Relaxed structures from a DFT study of interstitial H in amorphous In-Ga oxide (In:Ga = 1:1)

They can include metastable forms and reference structures, such as a clean host or a free molecule. Learned potentials proposed many of the starting structures, and made any amorphous part.

A periodic cell (Ga36In36O108), relaxed in r2SCAN:
180
Lattice="13.1988 0 0 0 13.1988 0 0 0 13.1988" pbc="T T T"
O 6.38 3.522 0.099
O 9.207 11.67 0.149
In 7.02 7.55 0.24
In 12.402 9.505 0.214
In 4.854 10.047 0.228
Ga 7.43 12.278 0.164
Ga 10.508 13.105 0.404
Ga 6.062 1.691 0.513
Ga 5.1 4.763 0.522
O 9.008 6.843 0.524
O 0.699 3.845 0.591
O 2.424 6.166 0.67
O 3.009 9.055 0.683
O 1.407 11.866 1.039
O 11.59 11.739 1.145
O 12.827 1.141 1.316
In 8.893 3.069 1.289
O 6.57 9.26 1.336
O 10.945 3.627 1.495
O 5.849 6.143 1.537
O 10.618 9.144 1.504
O 3.99 11.279 1.587
O 4.847 0.951 1.728
O 9.863 1.096 1.66
O 3.927 3.997 1.831
In 12.612 4.921 1.789
O 12.024 6.878 1.835
Ga 10.205 7.359 1.804
O 0.531 9.349 1.827
Ga 13.122 12.582 1.828
Ga 2.306 10.341 1.876
O 7.202 12.202 1.99
O 7.255 2.033 2.16
Ga 11.636 2.141 2.37
In 9.831 10.798 2.352
Ga 4.027 2.288 2.645
In 2.901 5.782 2.657
O 8.249 4.342 2.893
Ga 0.005 7.952 2.924
In 5.235 12.244 2.902
Ga 6.811 9.324 3.129
In 8.322 0.461 3.275
O 12.901 3.458 3.269
O 2.433 1.698 3.372
Ga 5.876 6.316 3.415
O 0.991 6.441 3.392
O 9.822 6.862 3.518
O 4.197 7.085 3.62
O 13.023 12.372 3.604
Ga 6.904 3.196 3.704
O 2.409 10.159 3.718
O 9.837 12.247 3.793
O 7.024 7.648 3.863
O 8.497 9.835 3.88
O 5.467 10.234 3.918
O 11.247 1.418 3.954
Ga 1.316 3.04 3.952
O 5.156 2.563 4.078
Ga 9.331 5.171 4.086
O 2.518 4.416 4.262
O 12.765 8.866 4.411
O 6.135 4.869 4.573
Ga 11.463 12.81 4.638
O 4.333 12.962 4.597
O 8.063 2.056 4.676
In 3.942 8.99 4.703
In 0.637 10.748 4.695
O 7.041 12.578 4.693
O 10.563 4.244 5.056
In 8.794 7.918 5.095
In 2.603 0.687 5.304
In 4.281 3.77 5.547
In 1.374 6.159 5.53
O 0.84 2.195 5.562
In 11.93 2.572 5.564
O 11.824 11.122 5.649
O 8.514 5.887 5.692
In 7.953 10.994 5.687
O 2.521 7.935 5.771
O 1.494 12.33 5.921
Ga 5.62 12.942 5.927
O 11.477 0.507 6.266
O 0.041 4.653 6.339
In 12.138 9.016 6.428
Ga 7.753 1.935 6.488
Ga 6.918 5.275 6.525
O 10.258 8.284 6.506
O 5.546 6.775 6.637
O 4.886 9.529 6.637
O 6.04 1.358 6.727
O 3.276 2.186 6.657
Ga 9.801 4.372 6.748
O 2.925 5.072 6.712
O 7.71 8.993 6.708
O 0.809 10.004 6.782
O 8.124 3.664 6.92
O 0.249 7.366 7.08
O 5.522 4.194 7.159
O 6.499 11.682 7.203
In 1.571 3.366 7.306
O 9.293 11.364 7.274
O 4.085 12.647 7.255
O 11.038 3.067 7.407
Ga 6.087 8.358 7.399
Ga 1.904 8.63 7.413
Ga 1.655 11.542 7.542
In 11.366 12.05 7.515
O 8.735 0.955 7.698
Ga 4.1 6.135 7.658
Ga 4.734 10.975 7.826
In 12.406 5.765 7.998
O 10.323 5.539 8.082
In 9.416 9.34 8.168
O 2.934 10.328 8.161
In 4.587 1.236 8.28
Ga 10.256 1.773 8.406
O 7.255 5.617 8.434
O 2.992 7.455 8.404
O 11.515 10.044 8.383
In 7.906 12.42 8.698
O 1.023 4.827 8.864
O 11.349 0.394 8.986
Ga 5.873 4.24 9.015
O 0.829 12.215 9.002
O 1.092 2.173 9.053
Ga 8.852 6.115 9.085
O 4.431 3.01 9.27
O 5.992 8.234 9.252
O 4.588 5.58 9.383
O 1.129 8.995 9.502
O 9.354 7.798 9.573
O 6.313 0.384 9.676
O 8.306 10.513 9.697
O 4.988 10.82 9.738
Ga 1.481 0.527 9.826
In 1.568 6.839 9.782
O 12.597 6.832 9.865
O 3.345 0.563 9.959
O 9.63 2.496 9.995
In 2.93 9.836 10.244
In 12.561 9.915 10.21
Ga 0.801 3.638 10.265
O 6.802 3.435 10.441
In 6.642 9.674 10.638
O 8.924 13.003 10.555
Ga 10.775 0.017 10.664
In 7.811 1.585 10.819
O 8.917 5.447 10.838
In 4.994 6.989 10.767
O 11.211 11.454 10.9
In 4.849 12.637 11.032
O 12.415 3.211 11.119
In 3.934 2.635 11.197
O 2.981 7.792 11.217
In 10.476 3.934 11.285
O 1.145 5.436 11.405
In 9.529 10.465 11.53
O 0.958 0.285 11.643
O 1.894 2.92 11.647
Ga 12.748 6.421 11.672
In 9.73 7.301 11.7
O 11.135 8.946 11.739
Ga 7.446 4.485 11.818
O 3.195 11.284 11.76
O 8.209 8.875 11.988
O 0.447 10.457 11.96
O 6.396 5.998 12.078
O 5.479 8.577 12.069
O 11.207 0.88 12.231
O 4.916 1.2 12.233
O 3.918 4.528 12.282
O 11.202 5.738 12.253
O 6.21 11.38 12.276
Ga 1.522 11.876 12.373
O 8.849 3.404 12.48
In 0.055 1.985 12.636
O 0.338 7.774 12.633
O 7.5 0.843 12.837
Ga 2.1 4.59 12.806
Ga 2.153 7.759 12.955
